Relaxed structures from a DFT study of these cases:
- solid Zr(C5H4Me)2Cl2; molecular crystal, 4 formula units per primitive cell, hypothetical packing copied from the Hf analogue
- gaseous Zr(C5H4Me)2Cl2; 4 formula units per primitive cell, hypothetical packing copied from the Hf analogue

They can include metastable forms, forms that only their symmetry keeps from distorting, and reference structures, such as a clean host or a free molecule. Many lattices were held, and may come from another functional.

The crystal (ZrC12H14Cl2), relaxed in rev-vdW-DF2 with the lattice free:
{"group": "Pnma", "cell": {"a": 12.167, "b": 15.338, "c": 6.464}, "sites": [["C", "8d", 0.0125, 0.1109, 0.2785], ["C", "8d", 0.0151, 0.1462, 0.6235], ["C", "8d", 0.0773, 0.1492, 0.4366], ["C", "8d", 0.0869, 0.6053, 0.4212], ["C", "8d", 0.0897, 0.5836, 0.6353], ["C", "8d", 0.1806, 0.5388, 0.7489], ["Cl", "4c", 0.1332, 0.75, 0.9745], ["Cl", "4c", 0.2255, 0.25, 0.9864], ["H", "8d", 0.0357, 0.105, 0.1162], ["H", "8d", 0.0415, 0.171, 0.7732], ["H", "8d", 0.1535, 0.5953, 0.3114], ["H", "8d", 0.1598, 0.1757, 0.419], ["H", "8d", 0.1683, 0.0325, 0.746], ["H", "8d", 0.1833, 0.5597, 0.9119], ["H", "8d", 0.2389, 0.0529, 0.1787], ["Zr", "4c", 0.0821, 0.75, 0.6069]]}

A free molecule (12 C, 2 Cl, 14 H and 1 Zr atoms), relaxed in rev-vdW-DF2:
29
pbc="F F F"
H -0.386 0.884 3.654
H -1.35 2.126 2.817
H 0.083 2.599 3.763
H -2.13 -3.11 -0.267
H -3.094 -1.867 -1.104
H -2.483 -3.277 -2.006
H 1.59 2.34 -1.244
H 3.057 0.448 0.03
H 0.855 0.657 -2.896
H 2.322 -1.235 -1.622
H -0.365 3.13 0.435
H 1.991 0.094 2.48
H -1.742 -0.024 -2.662
H 0.613 -3.06 -0.617
Cl -2.328 0.908 0.111
Cl -0.336 -1.661 1.841
C -0.329 1.827 3.092
C -2.242 -2.553 -1.209
C 1.418 1.962 -0.239
C 2.19 0.967 0.431
C 0.467 -0.216 -2.377
C 1.239 -1.211 -1.707
C 0.408 2.397 0.655
C 1.646 0.802 1.729
C -0.896 -0.59 -2.278
C 0.341 -2.185 -1.203
C 0.531 1.676 1.876
C -0.988 -1.805 -1.541
Zr -0.081 -0.023 0.059

A free molecule (12 C, 2 Cl, 14 H and 1 Zr atoms), relaxed in rev-vdW-DF2:
29
pbc="F F F"
H -1.867 3.167 0.88
H -3.121 1.905 0.971
H -3.255 3.207 -0.236
H 1.968 -0.648 3.165
H 0.741 -1.939 3.159
H 2.471 -2.352 3.049
H -1.196 -0.93 -2.694
H 0.712 0.991 -2.836
H 0.589 -2.412 -1.836
H 2.455 -0.443 -1.824
H -3.049 -0.116 -0.915
H 0.016 2.966 -1.138
H 0.099 -3.092 0.726
H 3.097 0.063 0.743
Cl -1.7 -0.862 1.621
Cl 0.827 1.815 1.512
C -2.546 2.542 0.283
C 1.705 -1.624 2.734
C -1.176 -0.001 -2.129
C -0.172 1.01 -2.204
C 1.053 -1.971 -0.956
C 2.034 -0.935 -0.951
C -2.164 0.441 -1.214
C -0.553 2.06 -1.332
C 0.816 -2.347 0.389
C 2.392 -0.689 0.398
C -1.783 1.714 -0.704
C 1.634 -1.55 1.241
Zr -0.027 0.029 0.097

A free molecule (12 C, 2 Cl, 14 H and 1 Zr atoms), relaxed in rev-vdW-DF2:
29
pbc="F F F"
H -2.272 1.163 2.767
H -1.018 0.411 3.778
H -2.651 -0.297 3.716
H 2.16 3.032 -0.78
H 3.391 1.744 -0.788
H 3.021 2.631 -2.287
H 0.185 -3.168 0.452
H -1.81 -2.117 -1.044
H 0.308 -1.843 -2.458
H -1.576 0.114 -2.414
H 0.239 -1.841 2.799
H -2.921 -0.095 0.364
H 2.674 -0.713 -1.844
H -0.344 2.423 -1.779
Cl 2.426 -0.603 1.11
Cl -0.1 2.115 1.172
C -1.871 0.202 3.117
C 2.58 2.205 -1.371
C -0.48 -2.356 0.741
C -1.519 -1.797 -0.047
C 0.476 -0.791 -2.236
C -0.514 0.238 -2.215
C -0.459 -1.661 1.984
C -2.105 -0.736 0.695
C 1.724 -0.192 -1.935
C 0.138 1.456 -1.902
C -1.475 -0.676 1.975
C 1.526 1.2 -1.713
Zr 0.268 -0.049 0.141
